Relaxed structures: Fd-3m SrPd2(100) on R-3m RbLaS2(10-14)

5 cells of SrPd2(100) on 4 of RbLaS2(10-14), with [031] along [4-40-1]; the film is strained by +3.7% and −1.9% in the plane and −0.9% along its normal. The learned potential PET-MAD placed the film on the substrate, for up to three pairs of terminations. DFT then relaxed up to 6 Å on each side of the interface, with the rest of the substrate held and the rest of the film rigid, and the same atoms of each slab alone.

The interface (24 La, 60 Pd, 24 Rb, 48 S and 30 Sr atoms), relaxed in r2SCAN+rVV10:
186
Lattice="8.5906 9.0807 0 -8.5906 9.0807 0 0 0 43.2" pbc="T T F"
S 0.002 1.538 7.295
Rb -6.439 7.984 7.311
Rb -2.144 7.984 7.311
Rb 2.152 7.984 7.311
Rb 6.447 7.984 7.311
S -4.293 10.619 7.295
S 0.002 10.619 7.295
S 4.297 10.619 7.295
La -2.149 3.347 7.593
La 2.146 3.347 7.593
S -4.294 5.352 7.641
S 0.001 5.352 7.641
S 4.296 5.352 7.641
La -2.149 12.428 7.593
La 2.146 12.428 7.593
S 0.001 14.433 7.641
S -2.148 3.536 10.383
S 2.147 3.536 10.383
S -2.148 12.617 10.383
S 2.147 12.617 10.383
Rb 0.001 0.945 10.543
La -4.297 5.535 10.511
La -0.002 5.535 10.511
La 4.293 5.535 10.511
Rb -4.295 10.025 10.543
Rb 0.001 10.025 10.543
Rb 4.296 10.025 10.543
La -0.002 14.615 10.511
S -6.446 7.466 10.715
S -2.151 7.466 10.715
S 2.145 7.466 10.715
S 6.44 7.466 10.715
S -4.295 5.57 13.434
S 0 5.57 13.434
S 4.295 5.57 13.434
S 0 14.65 13.434
Rb -2.148 2.986 13.638
Rb 2.148 2.986 13.638
La -6.443 7.526 13.638
La -2.148 7.526 13.638
La 2.148 7.526 13.638
La 6.443 7.526 13.638
Rb -2.148 12.066 13.638
Rb 2.148 12.066 13.638
S 0 0.402 13.843
S -4.295 9.482 13.843
S 0 9.482 13.843
S 4.295 9.482 13.843
S -6.443 7.601 16.55
S -2.148 7.601 16.55
S 2.148 7.601 16.55
S 6.443 7.601 16.55
La 0 0.477 16.754
Rb -4.295 5.017 16.754
Rb 0 5.017 16.754
Rb 4.295 5.017 16.754
La -4.295 9.558 16.754
La 0 9.558 16.754
La 4.295 9.558 16.754
Rb 0 14.098 16.754
S -2.148 2.433 16.959
S 2.148 2.433 16.959
S -2.148 11.514 16.959
S 2.148 11.514 16.959
S 0.007 0.599 19.639
S 0 9.587 19.634
S 4.341 9.597 19.642
S -4.342 9.658 19.626
Rb -6.491 7.035 19.815
Rb 6.471 6.98 19.786
La 2.17 11.542 19.848
La 2.131 2.528 19.903
La -2.161 2.563 19.866
Rb -2.151 7.051 19.947
La -2.135 11.558 19.868
Rb 2.169 7.006 19.957
S 0.016 13.473 19.97
S 4.271 13.568 20.015
S -4.311 13.495 20.199
S 0.021 4.463 20.326
S -2.302 2.604 22.707
Rb -4.357 9.009 22.734
Rb 8.434 9.156 22.75
S 2.227 11.519 22.725
Rb 4.467 8.949 22.801
Rb 0.158 9.042 22.825
S -2.066 11.519 22.782
La 0.085 13.589 22.872
La 4.166 13.647 22.912
S -1.99 15.535 22.963
La -4.104 13.569 23.125
S 2.069 15.665 23.069
S 2.069 2.53 23.338
La -0.188 4.477 23.292
S 2.252 6.317 23.368
S -2.239 6.566 23.437
Pd 5.955 11.83 25.116
Pd -2.008 14.635 25.229
Pd -0.022 2.091 25.272
Pd 4.018 6.336 25.345
Pd -1.156 7.79 25.304
Pd -6.049 10.151 25.265
Pd 3.185 12.668 25.337
Pd 1.451 7.21 25.377
Pd 0.572 13.475 25.521
Pd -3.554 9.011 25.609
Sr 0.709 16.554 25.644
Sr -1.608 11.294 25.81
Sr 3.488 9.611 26.039
Sr 2.098 4.059 26.178
Sr -3.27 5.879 26.162
Pd 6.664 10.004 27.091
Pd -1.1 3.666 27.203
Pd 5.788 7.317 27.166
Pd 0.539 9.055 27.161
Pd -3.565 13.588 27.203
Pd -0.187 6.295 27.317
Pd -5.428 8.189 27.276
Pd -4.473 10.905 27.305
Pd 1.492 11.705 27.273
Pd 2.398 14.474 27.275
Sr 1.026 1.258 28.023
Sr 2.81 6.828 28.135
Sr 4.55 12.208 28.12
Sr -0.682 14.107 28.118
Sr -2.324 8.626 28.185
Pd 3.229 3.634 29.133
Pd 0.66 4.482 29.133
Pd -1.953 5.41 29.145
Pd 7.518 8.171 29.073
Pd 4.936 9.105 29.066
Pd 2.359 9.924 29.106
Pd -0.237 10.873 29.123
Pd -2.758 11.814 29.138
Pd 1.458 16.31 29.113
Pd -4.51 6.34 29.151
Sr -1.48 2.232 30.062
Sr 5.369 5.906 30.077
Sr 0.229 7.698 30.097
Sr -4.966 9.525 30.082
Sr 1.927 13.139 30.077
Pd 1.498 2.705 31.061
Pd -3.656 4.521 31.061
Pd 2.367 5.427 31.059
Pd -2.787 7.243 31.059
Pd 3.216 8.153 31.061
Pd -7.942 9.059 31.059
Pd -1.938 9.969 31.061
Pd 4.085 10.875 31.059
Pd -1.069 12.691 31.059
Pd -0.22 15.418 31.061
Sr -0.647 4.977 31.966
Sr -5.801 6.793 31.966
Sr 6.226 8.609 31.966
Sr 1.071 10.425 31.966
Sr -4.083 12.241 31.966
Pd -0.209 1.783 33.022
Pd 4.077 6.347 33.02
Pd 1.509 7.232 33.022
Pd -1.077 8.163 33.02
Pd -3.645 9.048 33.022
Pd -6.231 9.979 33.02
Pd 5.795 11.795 33.02
Pd 3.227 12.68 33.022
Pd 0.641 13.611 33.02
Pd -1.927 14.496 33.022
Sr 1.928 4.064 33.885
Sr -3.226 5.88 33.885
Sr 3.646 9.513 33.885
Sr -1.508 11.329 33.885
Sr 0.21 16.777 33.885
Pd -1.031 3.657 34.881
Pd -0.257 6.287 34.878
Pd 5.841 7.289 34.881
Pd -5.411 8.103 34.878
Pd 0.687 9.105 34.881
Pd 6.616 9.919 34.878
Pd -4.467 10.921 34.881
Pd 1.461 11.735 34.878
Pd -3.693 13.551 34.878
Pd 2.405 14.553 34.881
Sr 1.074 1.338 35.941
Sr 2.792 6.787 35.941
Sr -2.362 8.603 35.941
Sr 4.51 12.235 35.941
Sr -0.644 14.051 35.941

The strained slab of Fd-3m SrPd2(100) alone (60 Pd and 30 Sr atoms), relaxed in r2SCAN+rVV10:
90
Lattice="8.5906 9.0807 0 -8.5906 9.0807 0 0 0 24" pbc="T T F"
Pd 1.516 7.253 6.75
Pd -0.2 1.805 6.751
Pd 4.073 6.325 6.752
Pd -1.082 8.136 6.751
Pd -3.635 9.074 6.751
Pd -6.235 9.957 6.751
Pd 5.789 11.769 6.753
Pd 3.236 12.706 6.75
Pd 0.638 13.589 6.751
Pd -1.918 14.518 6.752
Sr 1.934 4.066 7.13
Sr -3.221 5.882 7.128
Sr 3.633 9.52 7.127
Sr -1.479 11.322 7.127
Sr 0.224 16.776 7.128
Pd -1.063 3.647 8.559
Pd -0.22 6.295 8.559
Pd 5.81 7.283 8.557
Pd -5.372 8.115 8.559
Pd 0.655 9.095 8.561
Pd 6.652 9.927 8.557
Pd -4.497 10.915 8.558
Pd 1.5 11.747 8.562
Pd -3.654 13.56 8.558
Pd 2.375 14.548 8.559
Sr 1.078 1.341 9.412
Sr 2.795 6.789 9.412
Sr -2.358 8.605 9.412
Sr 4.513 12.238 9.412
Sr -0.64 14.053 9.412
Pd 3.202 3.618 10.427
Pd 0.668 4.511 10.43
Pd -1.953 5.433 10.428
Pd -4.486 6.33 10.43
Pd 7.54 8.144 10.429
Pd 4.92 9.066 10.426
Pd 2.386 9.96 10.431
Pd -0.234 10.882 10.429
Pd -2.768 11.777 10.429
Pd 1.484 16.332 10.428
Sr -1.499 2.249 11.376
Sr 5.374 5.882 11.376
Sr 0.219 7.697 11.377
Sr -4.934 9.515 11.376
Sr 1.938 13.147 11.377
Pd 1.502 2.704 12.368
Pd -3.652 4.52 12.368
Pd 2.371 5.426 12.365
Pd -2.784 7.242 12.365
Pd 3.22 8.152 12.368
Pd -7.938 9.058 12.365
Pd -1.934 9.969 12.368
Pd 4.089 10.874 12.365
Pd -1.066 12.691 12.365
Pd -0.216 15.417 12.368
Sr -0.643 4.976 13.272
Sr -5.798 6.792 13.272
Sr 6.229 8.608 13.272
Sr 1.075 10.425 13.272
Sr -4.079 12.241 13.272
Pd -0.205 1.783 14.329
Pd 4.081 6.346 14.327
Pd 1.513 7.231 14.329
Pd -1.073 8.162 14.327
Pd -3.642 9.047 14.329
Pd -6.228 9.978 14.327
Pd 5.799 11.794 14.327
Pd 3.231 12.679 14.329
Pd 0.645 13.611 14.327
Pd -1.923 14.495 14.329
Sr 1.932 4.063 15.191
Sr -3.222 5.88 15.191
Sr 3.65 9.512 15.191
Sr -1.504 11.328 15.191
Sr 0.214 16.776 15.191
Pd -1.027 3.656 16.188
Pd -0.253 6.286 16.185
Pd 5.845 7.288 16.188
Pd -5.407 8.102 16.185
Pd 0.691 9.104 16.188
Pd 6.62 9.918 16.185
Pd -4.463 10.92 16.188
Pd 1.465 11.734 16.185
Pd -3.689 13.55 16.185
Pd 2.409 14.553 16.188
Sr 1.078 1.338 17.247
Sr 2.796 6.786 17.247
Sr -2.359 8.602 17.247
Sr 4.514 12.235 17.247
Sr -0.641 14.051 17.247

The interface (24 La, 60 Pd, 24 Rb, 48 S and 30 Sr atoms), relaxed in r2SCAN+rVV10:
186
Lattice="8.5906 9.0807 0 -8.5906 9.0807 0 0 0 43.2" pbc="T T F"
S 0.002 1.538 7.135
S -4.293 10.619 7.135
S 0.002 10.619 7.135
S 4.297 10.619 7.135
Rb -6.439 7.984 7.152
Rb -2.144 7.984 7.152
Rb 2.152 7.984 7.152
Rb 6.447 7.984 7.152
La -2.149 3.347 7.434
La 2.146 3.347 7.434
La -2.149 12.428 7.434
La 2.146 12.428 7.434
S -4.294 5.352 7.482
S 0.001 5.352 7.482
S 4.296 5.352 7.482
S 0.001 14.433 7.482
S -2.148 3.536 10.223
S 2.147 3.536 10.223
S -2.148 12.617 10.223
S 2.147 12.617 10.223
Rb 0.001 0.945 10.384
La -4.297 5.535 10.351
La -0.002 5.535 10.351
La 4.293 5.535 10.351
Rb -4.295 10.025 10.384
Rb 0.001 10.025 10.384
Rb 4.296 10.025 10.384
La -0.002 14.615 10.351
S -6.446 7.466 10.555
S -2.151 7.466 10.555
S 2.145 7.466 10.555
S 6.44 7.466 10.555
S -4.295 5.57 13.274
S 0 5.57 13.274
S 4.295 5.57 13.274
S 0 14.65 13.274
Rb -2.148 2.986 13.479
Rb 2.148 2.986 13.479
La -6.443 7.526 13.479
La -2.148 7.526 13.479
La 2.148 7.526 13.479
La 6.443 7.526 13.479
Rb -2.148 12.066 13.479
Rb 2.148 12.066 13.479
S 0 0.402 13.683
S -4.295 9.482 13.683
S 0 9.482 13.683
S 4.295 9.482 13.683
S -6.443 7.601 16.39
S -2.148 7.601 16.39
S 2.148 7.601 16.39
S 6.443 7.601 16.39
La 0 0.477 16.595
Rb -4.295 5.017 16.595
Rb 0 5.017 16.595
Rb 4.295 5.017 16.595
La -4.295 9.558 16.595
La 0 9.558 16.595
La 4.295 9.558 16.595
Rb 0 14.098 16.595
S -2.148 2.433 16.799
S 2.148 2.433 16.799
S -2.148 11.514 16.799
S 2.148 11.514 16.799
S -0.085 0.519 19.486
S -4.233 9.608 19.466
S 0.078 9.668 19.543
S 4.256 9.681 19.547
Rb -6.411 7.094 19.564
La -2.11 11.598 19.645
La 2.123 2.394 19.719
La -2.167 2.533 19.728
Rb 6.302 7.044 19.671
Rb -2.021 7.054 19.72
La 2.163 11.672 19.72
S -0.01 13.624 19.734
S -4.249 4.536 19.926
Rb 2.146 7.029 19.903
S 0.04 4.391 20.034
S -4.361 13.462 19.964
S -1.942 11.72 22.441
S -6.426 11.267 22.603
La -0.074 13.948 22.559
S -2.292 2.629 22.701
Rb 8.261 9.006 22.712
Rb -3.86 9.15 22.676
S 2.139 12.016 22.735
S 2.168 15.82 22.689
La -4.267 4.845 22.822
La -4.293 13.273 22.788
Rb 4.152 9.2 22.925
La 0.087 4.361 22.962
S -1.816 6.598 23.047
Rb 0.194 9.418 23.028
S -2.476 15.523 22.958
S 2.27 6.214 23.394
Pd 1.196 2.567 24.816
Pd -1.765 12.309 24.771
Pd -3.405 6.548 24.919
Pd -0.897 15.169 24.952
Sr -6.232 8.21 25.132
Pd 2.417 7.785 25.152
Sr 6.575 11.122 25.615
Sr 4.817 6.03 25.698
Sr -0.473 7.122 25.702
Sr 1.314 12.625 25.655
Pd -0.001 4.119 26.708
Pd -5.155 5.933 26.811
Pd 6.988 8.028 26.781
Pd 4.307 8.874 26.803
Pd 1.706 9.685 26.832
Pd -0.893 10.581 26.756
Pd -3.409 11.649 26.796
Pd 2.6 3.359 26.879
Pd -2.617 4.948 26.85
Pd 0.783 15.773 26.897
Sr -3.19 8.46 27.559
Sr 0.579 1.016 27.733
Sr 2.137 6.408 27.81
Sr 3.912 11.899 27.844
Sr -1.306 13.7 27.765
Pd -0.067 8.704 28.631
Pd -1.658 3.264 28.711
Pd -0.85 6.012 28.661
Pd 5.199 6.985 28.68
Pd -6.022 7.83 28.671
Pd 6.061 9.706 28.695
Pd -5.114 10.592 28.698
Pd 0.841 11.46 28.709
Pd -4.269 13.366 28.707
Pd 1.757 14.109 28.727
Sr -3.823 5.64 29.632
Sr 3.005 9.184 29.64
Sr -2.142 10.997 29.647
Sr 1.295 3.746 29.675
Sr -0.419 16.485 29.653
Pd -0.842 1.487 30.629
Pd 3.454 6.026 30.63
Pd 0.876 6.935 30.629
Pd -1.7 7.843 30.63
Pd -4.278 8.752 30.629
Pd -6.855 9.659 30.63
Pd 5.172 11.475 30.63
Pd 2.594 12.384 30.629
Pd 0.018 13.291 30.63
Pd -2.56 14.2 30.629
Sr -1.277 4.649 31.621
Sr 5.595 8.282 31.621
Sr 0.441 10.098 31.621
Sr -4.714 11.914 31.621
Sr 2.159 15.546 31.621
Pd 0.88 2.389 32.559
Pd 1.743 5.156 32.584
Pd -3.411 6.973 32.584
Pd 2.598 7.837 32.559
Pd -2.556 9.653 32.559
Pd 3.461 10.605 32.584
Pd -1.693 12.421 32.584
Pd 4.316 13.286 32.559
Pd -0.838 15.102 32.559
Pd 0.025 17.869 32.584
Sr 4.713 5.538 33.497
Sr -0.441 7.354 33.497
Sr -5.596 9.171 33.497
Sr 6.431 10.987 33.497
Sr 1.277 12.803 33.497
Pd 2.61 3.344 34.43
Pd 0.014 4.23 34.411
Pd -2.544 5.161 34.43
Pd -5.14 6.046 34.411
Pd 6.887 7.862 34.411
Pd 4.329 8.793 34.43
Pd 1.732 9.678 34.411
Pd -0.826 10.609 34.43
Pd -3.422 11.494 34.411
Pd 0.892 16.057 34.43
Sr 0.414 1.058 35.746
Sr 2.132 6.506 35.746
Sr -3.022 8.322 35.746
Sr 3.85 11.955 35.746
Sr -1.304 13.771 35.746
Pd -1.749 3.245 36.111
Pd 5.123 6.878 36.111
Pd -0.031 8.694 36.111
Pd -5.186 10.51 36.111
Pd 1.687 14.142 36.111

The strained slab of Fd-3m SrPd2(100) alone (60 Pd and 30 Sr atoms), relaxed in r2SCAN+rVV10:
90
Lattice="8.5906 9.0807 0 -8.5906 9.0807 0 0 0 25.6" pbc="T T F"
Pd -3.434 6.914 7.291
Pd 2.566 7.822 7.349
Pd -1.63 12.508 7.328
Pd -0.866 15.094 7.287
Pd 0.89 2.244 7.352
Sr -5.983 8.694 7.461
Sr 4.714 5.566 7.669
Sr -0.421 7.398 7.748
Sr 6.576 10.92 7.808
Sr 1.268 12.889 7.76
Pd 0.038 4.208 9.024
Pd -2.572 5.052 9.008
Pd -5.154 5.959 9.049
Pd 6.932 7.911 9.025
Pd 4.348 8.815 9.039
Pd 1.769 9.735 9.032
Pd -0.834 10.572 9.026
Pd 2.612 3.294 9.067
Pd -3.399 11.533 9.069
Pd 0.858 15.962 9.087
Sr -3.079 8.423 9.84
Sr 0.529 0.998 10.012
Sr 2.167 6.45 9.954
Sr 3.904 11.936 10
Sr -1.304 13.776 9.999
Pd -1.69 3.284 10.889
Pd -0.832 6.064 10.864
Pd 5.18 6.953 10.893
Pd -5.99 7.851 10.91
Pd 0 8.729 10.865
Pd 6.062 9.709 10.903
Pd -5.114 10.562 10.921
Pd 0.896 11.501 10.907
Pd -4.281 13.344 10.921
Pd 1.748 14.159 10.924
Sr -3.808 5.631 11.836
Sr 3.025 9.203 11.848
Sr 1.309 3.781 11.86
Sr -2.113 11.023 11.855
Sr -0.412 16.488 11.883
Pd -0.832 1.501 12.842
Pd 3.464 6.04 12.843
Pd 0.887 6.949 12.842
Pd -1.69 7.856 12.843
Pd -4.268 8.765 12.842
Pd -6.844 9.673 12.843
Pd 5.182 11.489 12.843
Pd 2.605 12.398 12.842
Pd 0.028 13.305 12.843
Pd -2.55 14.214 12.842
Sr -1.267 4.663 13.834
Sr 5.605 8.296 13.834
Sr 0.451 10.112 13.834
Sr -4.703 11.928 13.834
Sr 2.169 15.56 13.834
Pd 0.89 2.403 14.773
Pd 1.753 5.17 14.797
Pd -3.401 6.986 14.797
Pd 2.608 7.851 14.773
Pd -2.546 9.667 14.773
Pd 3.472 10.618 14.797
Pd -1.683 12.435 14.797
Pd 4.326 13.3 14.773
Pd -0.828 15.116 14.773
Pd 0.035 17.883 14.797
Sr 4.723 5.552 15.711
Sr -0.431 7.368 15.711
Sr -5.585 9.184 15.711
Sr 6.441 11 15.711
Sr 1.287 12.817 15.711
Pd 2.621 3.358 16.643
Pd 0.024 4.243 16.624
Pd -2.534 5.174 16.643
Pd -5.13 6.059 16.624
Pd 6.897 7.876 16.624
Pd 4.339 8.807 16.643
Pd 1.743 9.692 16.624
Pd -0.816 10.623 16.643
Pd -3.412 11.508 16.624
Pd 0.903 16.071 16.643
Sr 0.424 1.072 17.96
Sr 2.142 6.52 17.96
Sr -3.012 8.336 17.96
Sr 3.86 11.969 17.96
Sr -1.294 13.785 17.96
Pd -1.739 3.259 18.325
Pd 5.133 6.891 18.325
Pd -0.021 8.707 18.325
Pd -5.175 10.524 18.325
Pd 1.697 14.156 18.325

The interface (24 La, 60 Pd, 24 Rb, 48 S and 30 Sr atoms), relaxed in r2SCAN+rVV10:
186
Lattice="8.5906 9.0807 0 -8.5906 9.0807 0 0 0 43.2" pbc="T T F"
S 0.002 1.538 7.416
Rb -6.439 7.984 7.432
Rb -2.144 7.984 7.432
Rb 2.152 7.984 7.432
Rb 6.447 7.984 7.432
S -4.293 10.619 7.416
S 0.002 10.619 7.416
S 4.297 10.619 7.416
La -2.149 3.347 7.714
La 2.146 3.347 7.714
La -2.149 12.428 7.714
La 2.146 12.428 7.714
S -4.294 5.352 7.762
S 0.001 5.352 7.762
S 4.296 5.352 7.762
S 0.001 14.433 7.762
S -2.148 3.536 10.504
S 2.147 3.536 10.504
S -2.148 12.617 10.504
S 2.147 12.617 10.504
La -4.297 5.535 10.632
La -0.002 5.535 10.632
La 4.293 5.535 10.632
La -0.002 14.615 10.632
Rb 0.001 0.945 10.665
Rb -4.295 10.025 10.665
Rb 0.001 10.025 10.665
Rb 4.296 10.025 10.665
S -6.446 7.466 10.836
S -2.151 7.466 10.836
S 2.145 7.466 10.836
S 6.44 7.466 10.836
S -4.295 5.57 13.555
S 0 5.57 13.555
S 4.295 5.57 13.555
S 0 14.65 13.555
Rb -2.148 2.986 13.759
Rb 2.148 2.986 13.759
La -6.443 7.526 13.759
La -2.148 7.526 13.759
La 2.148 7.526 13.759
La 6.443 7.526 13.759
Rb -2.148 12.066 13.759
Rb 2.148 12.066 13.759
S 0 0.402 13.964
S -4.295 9.482 13.964
S 0 9.482 13.964
S 4.295 9.482 13.964
S -6.443 7.601 16.671
S -2.148 7.601 16.671
S 2.148 7.601 16.671
S 6.443 7.601 16.671
La 0 0.477 16.875
Rb -4.295 5.017 16.875
Rb 0 5.017 16.875
Rb 4.295 5.017 16.875
La -4.295 9.558 16.875
La 0 9.558 16.875
La 4.295 9.558 16.875
Rb 0 14.098 16.875
S -2.148 2.433 17.08
S 2.148 2.433 17.08
S -2.148 11.514 17.08
S 2.148 11.514 17.08
S 4.366 9.634 19.726
S 0.082 0.564 19.779
Rb -2.249 6.968 19.844
S -4.355 9.584 19.814
S -0.113 9.55 19.768
La -2.076 2.517 19.935
Rb 6.545 6.981 19.859
Rb 2.06 15.958 19.924
Rb 2.197 7.132 20
La 2.082 11.507 19.969
La -2.204 11.61 20.024
La 2.179 2.558 20.063
S 4.258 4.518 20.258
S 0.05 4.604 20.301
S -0.026 13.388 20.27
S 4.306 13.4 20.312
S -1.821 2.476 22.726
Rb 4.647 9.022 22.813
S 1.97 11.137 22.808
Rb -4.338 8.548 22.914
S -2.424 11.547 22.934
S -1.934 15.492 22.941
Rb -0.583 8.835 22.95
S 2.229 15.032 22.992
S 2.209 2.771 23.116
Rb -8.168 8.968 23.1
La 0.186 4.835 23.163
La 4.231 12.932 23.231
La 4.273 4.868 23.262
S 2.104 6.878 23.41
La -0.057 13.289 23.442
S -2.38 5.753 24.413
Sr 1.976 9.6 25.265
Sr -3.966 11.043 25.371
Sr -1.354 2.795 25.478
Sr -5.431 6.154 25.608
Sr 6.475 7.274 25.595
Pd 1.712 6.022 26.02
Pd -0.889 6.914 26.116
Pd 4.304 5.004 26.227
Pd 3.649 12.002 26.169
Pd 0.948 12.606 26.283
Pd -3.307 8.161 26.424
Pd -1.614 13.339 26.366
Pd -0.052 0.394 26.537
Pd -6.064 8.902 26.483
Pd 5.444 10.036 26.451
Sr 1.919 2.949 27.155
Sr -1.133 10.209 27.253
Sr -2.916 4.948 27.477
Sr 3.743 8.005 27.608
Sr 0.452 15.593 27.585
Pd 0.059 5.145 28.129
Pd 0.789 7.913 28.057
Pd 1.8 10.676 28.166
Pd -3.447 12.391 28.204
Pd -0.97 2.373 28.345
Pd -4.286 9.801 28.299
Pd 2.631 13.457 28.252
Pd -2.619 15.051 28.312
Pd -5.074 7.115 28.399
Pd 6.805 8.715 28.404
Sr 4.673 11.077 29.223
Sr 2.926 5.422 29.283
Sr -2.062 7.581 29.286
Sr -7.288 9.328 29.327
Sr -0.421 12.841 29.28
Pd 0.018 9.748 30.142
Pd 0.831 3.344 30.175
Pd -1.704 4.314 30.189
Pd -4.283 5.186 30.235
Pd 2.537 8.776 30.19
Pd -2.563 10.66 30.192
Pd -5.173 11.549 30.18
Pd 1.734 15.157 30.247
Pd 5.119 7.819 30.265
Pd -0.878 16.023 30.258
Sr 0.427 6.534 31.228
Sr -4.728 8.35 31.228
Sr 7.299 10.166 31.228
Sr 2.145 11.982 31.228
Sr -3.01 13.798 31.228
Pd 2.564 4.239 32.162
Pd -2.59 6.055 32.162
Pd 3.44 7.008 32.162
Pd -1.714 8.824 32.162
Pd 4.282 9.688 32.162
Pd -6.868 10.64 32.162
Pd -0.872 11.504 32.162
Pd 5.158 12.457 32.162
Pd 0.004 14.273 32.162
Pd 0.846 16.952 32.162
Sr -0.436 3.809 33.145
Sr 6.436 7.441 33.145
Sr 1.282 9.257 33.145
Sr -3.872 11.073 33.145
Sr 3 14.705 33.145
Pd 0.014 0.628 34.009
Pd 4.282 5.175 34.004
Pd 1.733 6.076 34.009
Pd -0.873 6.991 34.004
Pd -3.422 7.893 34.009
Pd -6.027 8.807 34.004
Pd 6 10.623 34.004
Pd 3.451 11.525 34.009
Pd 0.846 12.44 34.004
Pd -1.704 13.341 34.009
Sr 2.144 2.913 35.5
Sr -3.01 4.729 35.5
Sr 3.862 8.361 35.5
Sr -1.292 10.177 35.5
Sr 0.426 15.626 35.5
Pd -0.858 2.464 35.824
Pd -0.01 5.154 35.819
Pd -5.165 6.97 35.819
Pd 0.861 7.912 35.824
Pd 6.862 8.786 35.819
Pd -4.294 9.728 35.824
Pd 1.708 10.602 35.819
Pd -3.447 12.418 35.819
Pd 2.579 13.361 35.824
Pd -2.576 15.177 35.824

The strained slab of Fd-3m SrPd2(100) alone (60 Pd and 30 Sr atoms), relaxed in r2SCAN+rVV10:
90
Lattice="8.5906 9.0807 0 -8.5906 9.0807 0 0 0 25.6" pbc="T T F"
Sr -0.921 2.52 7.239
Sr 6.316 7.189 7.838
Sr 1.369 9.368 7.88
Sr -3.914 11.024 7.875
Sr 3.01 14.77 7.859
Pd -0.037 0.445 8.931
Pd -3.41 7.955 8.939
Pd -6.072 8.77 8.92
Pd 3.488 11.605 8.918
Pd 4.234 5.117 8.958
Pd 1.794 6.259 8.98
Pd -0.848 7.136 8.974
Pd 5.85 10.366 8.955
Pd 0.828 12.437 8.956
Pd -1.706 13.314 8.96
Sr 1.928 3.021 9.812
Sr -2.81 4.713 9.825
Sr -1.292 10.165 10.006
Sr 0.411 15.585 10.011
Sr 3.844 8.306 10.072
Pd -0.914 2.405 10.733
Pd 0.018 5.226 10.805
Pd -5.139 6.966 10.78
Pd -4.353 9.748 10.785
Pd 1.747 10.636 10.812
Pd -3.485 12.387 10.791
Pd 2.609 13.391 10.773
Pd -2.604 15.117 10.837
Pd 0.852 7.967 10.866
Pd 6.856 8.704 10.852
Sr 2.982 5.58 11.833
Sr -2.17 7.442 11.813
Sr -7.3 9.285 11.803
Sr 4.72 11.122 11.812
Sr -0.435 12.875 11.827
Pd 0.825 3.338 12.728
Pd -1.723 4.259 12.729
Pd -4.284 5.17 12.727
Pd -5.195 11.529 12.731
Pd 5.149 7.868 12.796
Pd 2.569 8.823 12.792
Pd -0.008 9.743 12.776
Pd -2.616 10.615 12.761
Pd 1.732 15.16 12.761
Pd -0.868 16.034 12.78
Sr 0.418 6.53 13.77
Sr -4.737 8.346 13.77
Sr 7.29 10.162 13.77
Sr 2.136 11.979 13.77
Sr -3.018 13.795 13.77
Pd 2.555 4.236 14.704
Pd -2.599 6.052 14.704
Pd 3.431 7.005 14.704
Pd -1.723 8.821 14.704
Pd 4.273 9.684 14.704
Pd -6.877 10.637 14.704
Pd -0.881 11.501 14.704
Pd 5.15 12.453 14.704
Pd -0.005 14.269 14.704
Pd 0.837 16.949 14.704
Sr -0.445 3.805 15.688
Sr 6.428 7.438 15.688
Sr 1.273 9.254 15.688
Sr -3.881 11.07 15.688
Sr 2.991 14.702 15.688
Pd 4.273 5.172 16.546
Pd -0.881 6.988 16.546
Pd -6.036 8.804 16.546
Pd 5.991 10.62 16.546
Pd 0.837 12.436 16.546
Pd 0.006 0.625 16.551
Pd 1.724 6.073 16.551
Pd -3.431 7.889 16.551
Pd 3.442 11.521 16.551
Pd -1.713 13.338 16.551
Sr 2.135 2.909 18.042
Sr -3.019 4.726 18.042
Sr 3.853 8.358 18.042
Sr -1.301 10.174 18.042
Sr 0.417 15.622 18.042
Pd -0.866 2.461 18.366
Pd -0.019 5.15 18.361
Pd -5.173 6.966 18.361
Pd 0.852 7.909 18.366
Pd 6.853 8.782 18.361
Pd -4.303 9.725 18.366
Pd 1.699 10.599 18.361
Pd -3.455 12.415 18.361
Pd 2.57 13.357 18.366
Pd -2.584 15.174 18.366
